LaScNi2Al2 (P-3m1)

LaScNi2Al2 was built from LaScNi2Sn2 (P-3m1; itself a constructed crystal) by replacing Sn by Al.

How was it computed?
We optimised the atoms and lattice with plane-wave r2SCAN in our DFT code, keeping the symmetry. For comparison we relaxed it with the hybrid HSE06 (our DFT code).

Computing times, on virtual CPUs of a shared AMD EPYC server
Method | k-points | One run
r2SCAN (our DFT code) | 10×10×5 | 40 s on 1 CPU
SCAN (VASP) | 10×10×5 | not given
HSE06 (our DFT code) | 8×8×4 | 45 s on 4 CPUs
HISS+SOC (our DFT code) | 8×8×4 | 2.8 min on 12 CPUs
PBEsol+DMFT (w2dynamics) | 10×10×6 | not given
One run is the wall time to compute the 6-atom cell from scratch, at fixed geometry with those k-points, plus any analysis of its bands, orbitals and charges, which differs between methods. DMFT's k-points and times are for primitive cells, which can have fewer atoms, and one run covers its bands and all the iterations of its loop.

The properties listed below are for a state with no moment on Ni. The plasma energy is the unscreened one, from the bands' slopes on the Fermi surface, which was sampled on a fine grid of its own, and not on the k-mesh. It is not the plasmon's energy, which is shifted by transitions between bands. Among metals that have been measured, Drude fits to optical data mostly come within 10% of such values for simple and noble metals. They are up to about 40% lower for transition metals and their compounds, and lower still for strongly correlated ones. The mean over directions is a root mean square. The product ρλ of resistivity and mean free path follows from the Fermi surface alone, which was sampled on a fine grid of its own, and not on the k-mesh. It assumes one mean free path λ for all electrons, and gives neither ρ nor λ by itself. The smaller it is, the less resistivity a thin film's or wire's surfaces add. As a guide to real films it is rough: among metals that have been measured, fits to resistivity against thickness match it for some, and are larger for most, at times tenfold. The mean over directions is a harmonic one, and can be far from the value in any one direction: here the values in the basal plane and along c differ by a factor of up to 1.6. HSE06 tends to make a metal's bands too wide and its moments too large, so a GGA is often nearer to measurement.

Where are the atoms?
The crystal is trigonal (P-3m1). Its primitive cell in JSON:
{"lattice_angstrom": [[4.3363, 0.0, 0.0], [-2.1682, 3.7554, 0.0], [0.0, 0.0, 6.9837]], "species": ["Sc", "Ni", "Ni", "Al", "Al", "La"], "fractional": [[0.0, 0.0, 0.5], [0.3333, 0.6667, 0.318], [0.6667, 0.3333, 0.682], [0.3333, 0.6667, 0.6877], [0.6667, 0.3333, 0.3123], [0.0, 0.0, 0.0]]}

What does the calculation predict?
Property | r2SCAN | HSE06
Formation energy (eV/atom) | −0.518 | −0.539
Volume per atom (Å³) | 18.95 | 18.88
Drude plasma energy (mean over directions), in eV | 3.19 | n/a
Resistivity times mean free path, ρλ (mean over directions), in 10⁻¹⁶ Ω m² | 18.1 | n/a

It has no band gap in r2SCAN. It has none in HSE06 or HISS+SOC either. Dynamical mean-field theory (PBEsol+DMFT in w2dynamics; U = 8.5 eV and J = 0.93 eV on Ni d; no 4f states) describes the paramagnet at 600 K. Such results depend on U and J. The paramagnet is a Fermi liquid. It has a mass enhancement of 1.1 and no large unscreened d moment.

What is known of its stability?
At 0 K, PBEsol in our DFT code finds an imaginary vibration in a supercell of 192 atoms, which may only come from too few k-points, though PBEsol in the program VASP finds no imaginary vibration at the zone centre.